Relaxed structures from a DFT study of these cases:
- Al on In's site with added H near the interface of amorphous HfO2 on amorphous In3GaZn2O8
- Al on In's site near the interface of amorphous HfO2 on amorphous In3GaZn2O8

They can include metastable forms and reference structures, such as a clean host or a free molecule. Learned potentials proposed many of the starting structures, and made any amorphous part.

A periodic cell (AlGa10Hf40In29O160Zn20), relaxed in HSE06:
260
Lattice="11 0 0 0 11 0 0 0 26.6804" pbc="T T T"
O 4.351 5.798 0.322
In 1.729 9.252 0.272
O 5.065 0.043 0.539
O 3.492 8.299 0.721
Ga 0.826 4.087 0.767
O 10.517 5.413 0.929
In 9.643 1.828 0.966
Zn 5.11 1.899 1.122
O 0.42 7.795 1.123
O 7.046 5.316 1.434
Zn 6.914 7.406 1.425
O 7.438 9.697 1.48
O 8.865 7.373 1.558
In 9.623 9.409 1.809
In 1.924 0.945 1.927
O 0.621 2.591 1.924
O 0.714 10.219 1.91
O 1.952 5.079 1.968
In 4.871 9.529 1.964
In 3.678 6.539 2.111
Zn 7.241 0.411 2.371
O 3.584 2.155 2.433
In 8.913 5.292 2.364
Ga 0.747 6.473 2.411
O 9.258 0.419 2.505
O 6.471 2.29 2.54
Zn 5.973 4.139 2.473
O 9.194 3.225 2.767
O 5.396 7.636 2.766
O 3.128 10.416 2.927
Zn 3.039 3.826 3.25
O 2.135 7.373 3.268
O 4.621 5.046 3.445
O 5.777 10.701 3.577
O 10.503 6 3.667
In 1.546 9.263 3.711
Zn 4.222 0.854 3.851
O 10.267 9.097 3.901
Zn 7.813 2.459 3.992
In 0.019 3.326 4.009
O 0.66 1.26 4.343
O 7.905 5.624 4.25
In 9.952 0.095 4.571
O 1.867 3.972 4.739
In 5.781 6.58 4.673
In 9.256 7.391 4.715
O 8.021 0.676 4.946
O 7.296 8.095 4.873
In 6.635 9.925 5.344
O 3.478 1.298 5.516
O 9.799 3.64 5.634
O 7.083 3.095 5.698
O 3.838 6.885 5.682
O 1.855 9.273 5.761
Ga 8.1 4.659 5.868
In 2.621 5.222 6.207
In 1.54 1.088 6.275
O 4.748 9.677 6.344
O 6.338 5.524 6.37
Ga 3.353 8.437 6.533
O 9.926 7.905 6.597
O 10.679 10.964 6.584
Ga 4.283 0.387 6.913
Zn 5.529 3.585 6.888
In 7.65 1.412 6.956
Zn 0.37 9.115 7.053
O 7.483 10.342 7.203
O 5.593 1.555 7.39
O 1.01 5.453 7.43
O 3.853 4.245 7.495
O 8.85 5.292 7.452
In 10.572 3.915 7.665
O 2.76 0.261 7.906
O 0.861 2.211 7.928
Ga 9.185 7.012 7.984
O 9.108 2.253 8.086
Zn 6.356 6.051 8.196
O 2.789 8.071 8.264
In 10.327 0.495 8.616
O 6.35 4.061 8.814
O 7.564 7.52 8.762
Zn 1.471 6.63 8.927
O 0.565 9.674 8.969
In 7.102 9.643 9.095
O 10.474 6.968 9.32
Zn 5.457 1.319 9.41
Zn 2.127 1.93 9.378
In 2.731 9.816 9.505
O 5.085 10.387 9.528
In 4.318 4.449 9.555
O 7.326 1.188 9.724
In 8.025 3.314 9.749
O 10.012 4.193 9.786
O 5.231 6.414 9.839
O 9.109 9.975 9.777
O 4.007 2.433 9.88
O 2.627 5.592 10.19
Ga 10.606 8.709 10.363
O 10.452 1.109 10.56
O 2.33 0.442 10.742
Ga 9.774 5.853 10.792
In 6.952 7.036 11.003
O 1.309 7.849 11.028
O 1.635 2.93 11.148
In 3.623 7.168 11.133
O 7.968 5.248 11.174
O 6.712 9.077 11.171
In 8.533 0.529 11.275
O 9.174 7.617 11.331
O 3.637 9.152 11.388
Ga 5.209 10.111 11.512
In 10.603 2.949 11.585
O 8.497 2.66 11.763
Zn 0.807 0.256 11.905
In 3.555 1.895 11.913
O 4.019 4.056 12.075
In 1.987 4.739 12.058
O 5.441 0.875 12.216
O 10.812 5.114 12.16
O 10.954 9.527 12.239
O 5.306 6.761 12.543
Al 1.163 8.104 12.823
Zn 8.004 4.163 12.896
O 10.797 1.437 13.143
O 2.374 6.55 13.117
In 9.149 8.744 13.091
O 8.13 10.678 13.086
Ga 4.946 5.081 13.244
O 2.589 0.991 13.54
O 5.185 9.839 13.63
O 6.35 4.086 13.811
O 10.778 7.397 13.751
O 1.199 3.838 13.909
Zn 5.84 8.036 13.989
O 7.712 7.722 14.085
Hf 6.303 0.413 14.218
Zn 3.277 10.291 14.229
Hf 10.963 5.486 14.318
O 2.159 8.713 14.256
O 9.152 4.556 14.405
Zn 9.704 0.676 14.642
Hf 1.131 1.958 14.679
O 4.248 5.315 14.952
O 5.161 1.924 15.111
Hf 3.01 7.021 15.193
O 7.996 0.502 15.415
O 0.407 10.919 15.392
O 10.383 2.417 15.643
Zn 8.245 6.715 15.581
O 4.782 7.979 15.649
Hf 5.738 3.924 15.78
O 1.467 5.812 15.758
O 2.406 2.31 16.23
O 9.986 5.962 16.185
O 3.044 10.651 16.226
O 5.769 10.742 16.155
O 7.419 2.86 16.419
Hf 9.226 3.855 16.412
O 6.861 5.49 16.382
Hf 1.274 9.766 16.738
Hf 4.251 1.173 16.82
O 2.243 7.865 17.005
O 7.583 7.964 17.065
Hf 5.736 8.93 17.169
Hf 7.746 0.973 17.331
O 4.539 3.425 17.331
O 10.687 8.306 17.398
Hf 0.597 6.431 17.538
O 0.122 4.134 17.56
O 9.429 10.738 17.705
Hf 2.02 3.351 17.872
O 9.216 2.142 18.237
O 8.636 4.728 18.18
O 5.885 1.297 18.298
Hf 7.061 6.041 18.341
Hf 8.976 8.853 18.373
O 5.264 7.426 18.452
O 4.456 9.932 18.531
O 7.165 10.066 18.508
O 1.243 10.716 18.506
O 3.322 1.893 18.674
O 2.155 5.228 18.674
O 0.872 2.2 19.121
Hf 10.45 0.631 19.245
O 5.962 4.804 19.29
Hf 5.194 3.011 19.431
Hf 10.056 3.745 19.408
O 10.697 5.951 19.474
O 8.31 7.224 19.507
Hf 3.704 8.222 19.545
O 1.594 7.815 19.778
O 10 9.522 20.017
Hf 5.88 10.766 20.019
Hf 2.461 0.744 20.123
O 6.797 2.43 20.482
Hf 1.541 5.843 20.596
O 4.485 1.08 20.733
O 9.797 2.02 20.699
O 8.689 4.554 20.697
O 3.663 6.551 20.668
O 2.712 9.814 20.821
O 5.053 9.07 20.938
O 0.595 0.257 21.017
O 0.459 4.064 21.03
Hf 9.312 6.384 21.123
O 4.31 3.718 21.164
Hf 0.703 9.131 21.202
O 7.297 10.647 21.377
O 2.277 1.991 21.741
O 0.121 7.04 21.854
Hf 7.487 3.494 21.953
Hf 0.283 2.219 22.085
O 8.054 7.639 22.099
Hf 4.401 5.517 22.259
O 6.425 5.224 22.39
O 2.253 5.667 22.515
Hf 4.146 2.189 22.666
Hf 3.885 9.199 22.663
Hf 8.215 9.551 22.665
O 10.23 9.43 22.808
O 1.961 8.601 22.851
O 4.207 0.093 23.148
O 8.894 5.402 23.06
O 6.199 2.384 23.241
O 8.901 2.654 23.256
O 4.788 7.414 23.28
O 0.585 0.723 23.726
O 4.035 4.076 23.654
O 0.42 3.297 23.83
Hf 7.296 6.603 23.797
Hf 1.358 6.883 23.813
O 8.627 10.942 24.241
O 7.303 8.666 24.269
O 3.209 1.869 24.587
Hf 9.709 4.263 24.558
Hf 7.547 1.729 24.66
Hf 10.521 10.278 24.696
O 6.149 0.226 24.945
O 10.954 5.94 24.918
O 3.768 9.249 24.866
O 5.78 5.841 24.998
O 2.826 6.337 25.036
Hf 4.141 0.17 25.291
Hf 1.162 1.938 25.261
O 0.596 8.535 25.251
O 8.026 3.537 25.464
O 8.45 6.245 25.472
Hf 3.844 4.357 25.62
Hf 4.51 7.418 25.592
Hf 7.31 9.93 26.088
O 10.863 0.596 26.203
O 10.585 3.147 26.219
O 9.308 9.179 26.222
O 2.155 3.543 26.289
Zn 6.756 4.707 26.311
O 5.266 3.21 26.415
Hf 10.046 7.141 26.368
O 2.39 0.311 26.518
O 7.972 0.992 26.615
O 6.061 8.331 26.565

A periodic cell (AlGa10Hf40In29O160Zn20, charge -1, net moment 1 μB), relaxed in HSE06:
260
Lattice="11 0 0 0 11 0 0 0 26.6804" pbc="T T T"
O 4.346 5.783 0.311
In 1.732 9.246 0.279
O 5.069 0.023 0.523
O 3.5 8.29 0.711
Ga 0.816 4.082 0.76
O 10.497 5.395 0.9
In 9.634 1.822 0.964
Zn 5.113 1.885 1.114
O 0.438 7.761 1.103
O 7.036 5.31 1.428
Zn 6.916 7.405 1.422
O 8.87 7.367 1.54
O 7.434 9.688 1.472
In 9.631 9.397 1.816
O 0.607 2.582 1.901
O 0.721 10.191 1.911
In 1.903 0.934 1.961
O 1.948 5.068 1.961
In 4.867 9.526 1.974
In 3.688 6.525 2.107
Zn 7.251 0.385 2.405
O 3.581 2.146 2.417
In 8.911 5.287 2.351
Ga 0.76 6.47 2.416
O 9.263 0.405 2.496
O 6.464 2.271 2.535
Zn 5.986 4.129 2.497
O 9.185 3.219 2.753
O 5.403 7.629 2.757
O 3.132 10.407 2.943
Zn 3.039 3.812 3.249
O 2.152 7.362 3.271
O 4.618 5.039 3.448
O 5.783 10.683 3.589
O 10.513 5.971 3.659
Zn 4.244 0.863 3.838
In 1.569 9.248 3.762
O 10.288 9.078 3.906
Zn 7.82 2.446 3.981
In 0.009 3.346 4.001
O 7.906 5.618 4.237
O 0.677 1.275 4.323
In 9.978 0.086 4.572
O 1.874 3.945 4.749
In 5.787 6.577 4.675
In 9.271 7.381 4.726
O 8.038 0.665 4.939
O 7.302 8.079 4.896
In 6.654 9.913 5.365
O 3.505 1.314 5.504
O 9.803 3.657 5.646
O 7.093 3.088 5.684
O 3.868 6.873 5.727
O 1.892 9.196 5.822
Ga 8.108 4.658 5.858
In 2.633 5.211 6.196
In 1.557 1.177 6.264
O 6.345 5.497 6.363
O 4.77 9.673 6.389
O 9.939 7.928 6.608
Ga 3.399 8.411 6.609
O 10.725 10.993 6.596
Ga 4.298 0.398 6.9
In 7.673 1.417 6.94
Zn 5.533 3.576 6.863
Zn 0.379 9.142 7.058
O 7.522 10.349 7.218
O 5.615 1.556 7.398
O 1.013 5.471 7.411
O 3.849 4.206 7.486
O 8.844 5.32 7.455
In 10.565 3.936 7.672
O 2.771 0.311 7.893
O 0.872 2.257 7.938
Ga 9.205 7.037 7.994
O 9.112 2.259 8.1
Zn 6.437 6.034 8.178
O 2.894 8.056 8.391
In 10.344 0.505 8.625
O 6.372 4.048 8.812
O 7.588 7.537 8.781
Zn 1.461 6.622 8.905
O 0.605 9.666 8.995
In 7.128 9.67 9.11
O 10.499 6.982 9.334
Zn 5.474 1.337 9.408
Zn 2.125 1.994 9.394
In 4.348 4.441 9.525
In 2.757 9.909 9.491
O 5.091 10.407 9.538
O 7.337 1.175 9.758
In 8.039 3.302 9.763
O 10.011 4.209 9.796
O 5.276 6.406 9.787
O 9.14 9.984 9.798
O 4.022 2.442 9.901
O 2.654 5.585 10.158
Ga 10.636 8.709 10.386
O 10.471 1.137 10.565
O 2.325 0.493 10.752
Ga 9.772 5.859 10.801
In 3.648 7.269 10.86
In 6.955 7.046 11.01
O 1.346 7.776 11.102
O 1.634 2.97 11.153
O 7.96 5.259 11.187
O 6.704 9.082 11.175
In 8.57 0.54 11.297
O 9.179 7.621 11.332
O 3.627 9.195 11.388
Ga 5.211 10.136 11.519
In 10.614 2.968 11.626
O 8.509 2.672 11.785
Zn 0.81 0.251 11.911
In 3.551 1.921 11.935
In 1.988 4.791 12.034
O 3.995 4.065 12.098
O 5.44 0.896 12.235
O 10.806 5.133 12.17
O 10.963 9.515 12.221
O 5.191 6.792 12.488
Zn 8.034 4.193 12.913
Al 1.135 8.076 12.876
In 9.119 8.742 13.092
O 8.129 10.673 13.094
O 10.78 1.413 13.152
Ga 4.94 5.113 13.224
O 2.067 6.429 13.35
O 2.579 0.987 13.546
O 5.179 9.847 13.625
O 6.357 4.134 13.794
O 10.705 7.467 13.826
O 1.172 3.802 13.903
O 7.658 7.679 14.036
Zn 5.786 8.025 13.959
Hf 6.297 0.415 14.218
O 2.193 8.693 14.249
Zn 3.272 10.287 14.231
Hf 0.046 5.534 14.329
O 9.206 4.576 14.402
Zn 9.697 0.654 14.662
Hf 1.118 1.954 14.679
O 4.253 5.328 14.944
O 5.165 1.939 15.099
Hf 2.985 6.993 15.232
O 7.984 0.485 15.425
O 0.393 10.889 15.389
Zn 8.258 6.718 15.546
O 4.767 7.98 15.644
O 10.369 2.385 15.668
Hf 5.747 3.934 15.762
O 1.495 5.741 15.865
O 5.739 10.746 16.145
O 2.4 2.317 16.225
O 10.005 5.983 16.19
O 3.027 10.664 16.23
O 7.431 2.868 16.397
Hf 9.242 3.871 16.389
O 6.87 5.498 16.365
Hf 1.265 9.769 16.748
Hf 4.242 1.191 16.807
O 2.231 7.869 17.021
O 7.581 7.971 17.044
Hf 5.726 8.93 17.152
Hf 7.743 0.986 17.334
O 4.549 3.427 17.313
O 10.679 8.316 17.412
O 0.098 4.124 17.574
Hf 0.58 6.439 17.575
O 9.424 10.743 17.704
Hf 1.997 3.357 17.866
O 8.63 4.727 18.164
O 5.876 1.304 18.289
O 9.194 2.135 18.265
Hf 7.064 6.042 18.324
O 5.257 7.428 18.439
Hf 8.961 8.86 18.367
O 4.448 9.928 18.524
O 7.154 10.072 18.496
O 1.233 10.718 18.512
O 3.312 1.908 18.667
O 2.146 5.212 18.702
O 0.86 2.196 19.122
Hf 10.436 0.629 19.255
O 5.952 4.813 19.269
Hf 5.186 3.021 19.422
Hf 10.037 3.738 19.411
O 10.684 5.943 19.481
O 8.306 7.225 19.495
Hf 3.693 8.218 19.534
O 1.579 7.804 19.768
O 9.986 9.527 20.017
Hf 5.867 10.762 20.008
Hf 2.452 0.747 20.115
O 6.788 2.443 20.475
Hf 1.53 5.835 20.608
O 4.477 1.079 20.722
O 9.787 2.016 20.71
O 8.666 4.558 20.682
O 3.654 6.558 20.67
O 2.703 9.81 20.806
O 5.045 9.067 20.927
O 0.591 0.252 21.018
O 0.441 4.062 21.035
Hf 9.301 6.38 21.123
O 4.302 3.721 21.154
Hf 0.695 9.128 21.197
O 7.288 10.644 21.363
O 2.27 1.992 21.733
O 0.113 7.037 21.852
Hf 7.483 3.494 21.954
Hf 0.277 2.214 22.093
O 8.046 7.638 22.089
Hf 4.396 5.518 22.258
O 6.418 5.223 22.383
O 2.248 5.663 22.517
Hf 4.141 2.186 22.66
Hf 3.881 9.194 22.656
Hf 8.213 9.552 22.653
O 1.957 8.599 22.838
O 10.228 9.425 22.799
O 8.884 5.394 23.047
O 4.197 0.089 23.137
O 6.192 2.379 23.229
O 8.898 2.651 23.253
O 4.788 7.411 23.27
O 4.03 4.071 23.644
O 0.58 0.719 23.723
O 0.418 3.293 23.826
Hf 7.29 6.603 23.795
Hf 1.354 6.885 23.817
O 8.626 10.943 24.223
O 7.301 8.667 24.253
O 3.206 1.867 24.577
Hf 9.704 4.257 24.558
Hf 7.54 1.722 24.654
Hf 10.514 10.269 24.696
O 6.143 0.219 24.929
O 10.949 5.935 24.903
O 3.77 9.242 24.854
O 5.775 5.832 24.988
O 2.823 6.334 25.026
O 0.597 8.53 25.243
Hf 4.134 0.164 25.287
Hf 1.157 1.925 25.267
O 8.012 3.537 25.45
O 8.448 6.241 25.455
Hf 3.838 4.344 25.612
Hf 4.508 7.412 25.592
Hf 7.304 9.928 26.086
O 10.858 0.58 26.198
O 10.573 3.13 26.2
O 9.302 9.171 26.206
O 2.142 3.546 26.272
Zn 6.74 4.694 26.312
O 5.259 3.186 26.389
Hf 10.044 7.135 26.362
O 2.387 0.31 26.51
O 6.073 8.31 26.541
O 7.97 0.986 26.594

A periodic cell (AlGa10HHf40In29O160Zn20, net moment 1 μB), relaxed in r2SCAN:
261
Lattice="11 0 0 0 11 0 0 0 26.6804" pbc="T T T"
O 4.336 5.732 0.322
In 1.723 9.242 0.271
O 5.082 10.986 0.493
Ga 0.817 4.079 0.739
O 3.48 8.252 0.717
O 10.484 5.381 0.891
In 9.611 1.826 0.956
Zn 5.097 1.856 1.08
O 0.412 7.759 1.114
O 6.992 5.285 1.427
Zn 6.899 7.377 1.423
O 7.405 9.665 1.481
O 8.847 7.337 1.558
In 9.61 9.377 1.804
O 0.57 2.599 1.893
O 0.699 10.191 1.899
In 1.866 0.942 2.002
O 1.933 5.045 1.97
In 4.867 9.502 1.966
In 3.663 6.495 2.115
In 8.876 5.259 2.338
Zn 7.234 0.392 2.369
O 3.574 2.143 2.389
Ga 0.735 6.448 2.412
O 9.24 0.391 2.48
O 6.422 2.253 2.524
Zn 5.935 4.105 2.495
O 9.133 3.191 2.747
O 5.391 7.599 2.755
O 3.132 10.402 2.928
Zn 3.023 3.779 3.26
O 2.12 7.327 3.301
O 4.589 5.013 3.48
O 5.778 10.684 3.567
O 10.505 5.899 3.662
In 1.549 9.241 3.724
Zn 4.254 0.866 3.816
O 10.274 9.065 3.897
Zn 7.76 2.451 3.982
In 10.983 3.371 3.975
O 0.697 1.256 4.245
O 7.876 5.606 4.238
In 9.956 0.103 4.53
In 5.78 6.578 4.672
In 9.255 7.36 4.698
O 1.865 3.883 4.773
O 8.012 0.69 4.934
O 7.298 8.084 4.887
In 6.652 9.93 5.346
O 3.518 1.342 5.479
O 9.768 3.627 5.634
O 7.042 3.101 5.693
O 3.856 6.91 5.694
O 1.884 9.287 5.782
Ga 8.075 4.655 5.866
In 1.554 1.187 6.211
In 2.641 5.23 6.151
O 6.324 5.524 6.396
O 4.771 9.696 6.393
O 10.693 0.034 6.542
O 9.922 7.922 6.588
Ga 3.376 8.454 6.562
Ga 4.284 0.421 6.891
In 7.663 1.432 6.949
Zn 5.496 3.603 6.9
Zn 0.347 9.164 6.975
O 7.536 10.35 7.207
O 5.594 1.582 7.407
O 0.996 5.498 7.354
O 3.815 4.258 7.529
O 8.827 5.291 7.469
In 10.574 3.95 7.641
O 2.757 0.344 7.897
O 0.857 2.253 7.931
Ga 9.172 7.021 7.962
O 9.105 2.299 8.121
Zn 6.346 6.095 8.202
O 2.841 8.089 8.32
In 10.367 0.544 8.592
O 6.321 4.103 8.836
Zn 1.499 6.662 8.8
O 7.578 7.547 8.796
O 0.575 9.698 8.883
In 7.076 9.699 9.089
Zn 2.164 1.971 9.33
O 10.496 6.971 9.298
Zn 5.437 1.358 9.4
In 2.716 9.878 9.501
In 4.292 4.516 9.584
O 5.015 10.422 9.555
O 7.303 1.145 9.682
In 8.019 3.373 9.729
O 10.043 4.248 9.795
O 9.137 9.977 9.784
O 4.005 2.477 9.887
O 5.249 6.473 9.858
O 2.579 5.756 10.206
Ga 10.561 8.699 10.206
O 10.475 1.084 10.588
O 2.292 0.507 10.742
Ga 9.81 5.905 10.822
In 7 7.105 11.017
In 3.688 7.263 11.141
In 8.508 0.553 11.247
O 1.67 3.025 11.16
O 8.008 5.304 11.201
O 1.097 8.157 11.181
O 6.702 9.153 11.178
O 9.221 7.704 11.359
In 10.62 2.987 11.512
O 3.576 9.234 11.483
Ga 5.18 10.172 11.519
O 8.492 2.687 11.731
Zn 0.806 0.258 11.931
In 3.534 1.954 11.913
O 4.027 4.158 12.035
In 1.986 4.867 12.063
O 5.425 0.931 12.238
O 10.822 5.157 12.21
O 5.354 6.817 12.558
Zn 8.041 4.189 12.892
O 0.085 9.774 12.947
Al 1.148 8.226 12.988
O 2.413 6.714 13.136
In 9.186 8.823 13.143
O 8.119 10.75 13.086
O 10.825 1.58 13.155
Ga 4.998 5.124 13.225
O 2.571 1.012 13.562
O 5.181 9.868 13.646
O 6.376 4.092 13.795
O 10.766 7.401 13.829
O 1.31 3.966 13.963
Zn 5.878 8.082 13.998
O 7.74 7.731 14.072
Hf 6.303 0.448 14.214
Zn 3.309 10.321 14.246
O 9.166 4.543 14.429
Hf 10.955 5.528 14.384
H 0.371 10.327 14.422
Zn 9.627 0.895 14.539
O 2.13 8.756 14.521
Hf 1.185 2.119 14.646
O 4.257 5.319 14.932
O 5.151 1.944 15.103
Hf 3.072 7.014 15.249
O 0.347 10.805 15.309
O 8.013 0.525 15.408
Zn 8.255 6.712 15.572
O 4.826 7.995 15.648
O 10.446 2.416 15.671
Hf 5.755 3.924 15.772
O 1.476 5.906 15.828
O 2.414 2.337 16.241
O 9.972 5.949 16.244
O 3.046 10.702 16.224
O 5.793 10.76 16.157
O 7.426 2.856 16.405
Hf 9.232 3.852 16.445
O 6.867 5.497 16.373
Hf 4.279 1.186 16.839
Hf 1.382 9.667 16.761
O 7.607 7.968 17.037
O 2.423 7.891 17.2
Hf 5.767 8.943 17.179
Hf 7.754 0.955 17.334
O 4.564 3.433 17.332
O 10.752 8.29 17.383
O 0.132 4.129 17.584
Hf 0.609 6.41 17.641
O 9.449 10.722 17.671
Hf 2.027 3.334 17.91
O 9.223 2.129 18.222
O 8.612 4.696 18.196
O 5.901 1.295 18.299
Hf 7.052 6.045 18.341
Hf 9.002 8.838 18.341
O 5.275 7.415 18.428
O 4.453 9.935 18.5
O 7.187 10.053 18.507
O 1.269 10.673 18.471
O 3.338 1.876 18.676
O 2.167 5.214 18.702
O 0.88 2.15 19.111
Hf 10.458 0.597 19.235
O 5.95 4.826 19.312
Hf 5.21 3.015 19.438
Hf 10.041 3.714 19.43
Hf 3.626 8.184 19.436
O 10.667 5.9 19.493
O 8.319 7.217 19.487
O 1.507 7.755 19.74
O 9.996 9.508 19.992
Hf 5.876 10.728 20.027
Hf 2.478 0.705 20.117
O 6.812 2.449 20.478
Hf 1.519 5.806 20.635
O 4.497 1.058 20.73
O 9.796 1.973 20.69
O 8.688 4.529 20.706
O 3.625 6.58 20.661
O 2.698 9.748 20.758
O 5.049 9.048 20.891
O 0.604 0.21 21.004
O 0.468 4.015 21.025
O 4.268 3.704 21.132
Hf 9.28 6.369 21.142
Hf 0.685 9.095 21.2
O 7.299 10.657 21.378
O 2.271 1.95 21.728
O 0.095 7.002 21.863
Hf 7.485 3.486 21.979
Hf 0.279 2.165 22.097
O 8.015 7.627 22.086
Hf 4.391 5.503 22.232
O 6.405 5.203 22.375
O 2.244 5.647 22.528
Hf 3.89 9.146 22.618
Hf 4.138 2.163 22.657
Hf 8.196 9.54 22.666
O 1.954 8.573 22.825
O 10.214 9.404 22.79
O 4.177 0.047 23.112
O 8.859 5.38 23.062
O 6.183 2.363 23.225
O 8.909 2.619 23.249
O 4.803 7.376 23.262
O 4.025 4.059 23.623
O 0.583 0.686 23.719
O 0.434 3.269 23.811
Hf 7.255 6.594 23.804
Hf 1.345 6.871 23.835
O 8.617 10.933 24.232
O 7.269 8.658 24.26
Hf 9.716 4.219 24.541
O 3.208 1.848 24.558
Hf 7.522 1.704 24.663
Hf 10.498 10.249 24.699
O 3.754 9.201 24.849
O 6.128 0.195 24.901
O 10.928 5.911 24.9
O 5.752 5.791 24.991
O 2.803 6.309 25.04
O 0.578 8.504 25.237
Hf 4.12 0.128 25.265
Hf 1.163 1.893 25.273
O 8.021 3.522 25.451
O 8.406 6.258 25.474
Hf 3.854 4.302 25.601
Hf 4.488 7.379 25.602
Hf 7.266 9.909 26.092
O 10.841 0.56 26.2
O 10.579 3.114 26.181
O 9.275 9.154 26.21
O 5.288 3.125 26.333
O 2.152 3.516 26.271
Zn 6.744 4.674 26.308
Hf 10.022 7.115 26.355
O 2.381 0.306 26.497
O 6.053 8.277 26.549
O 7.93 0.971 26.609
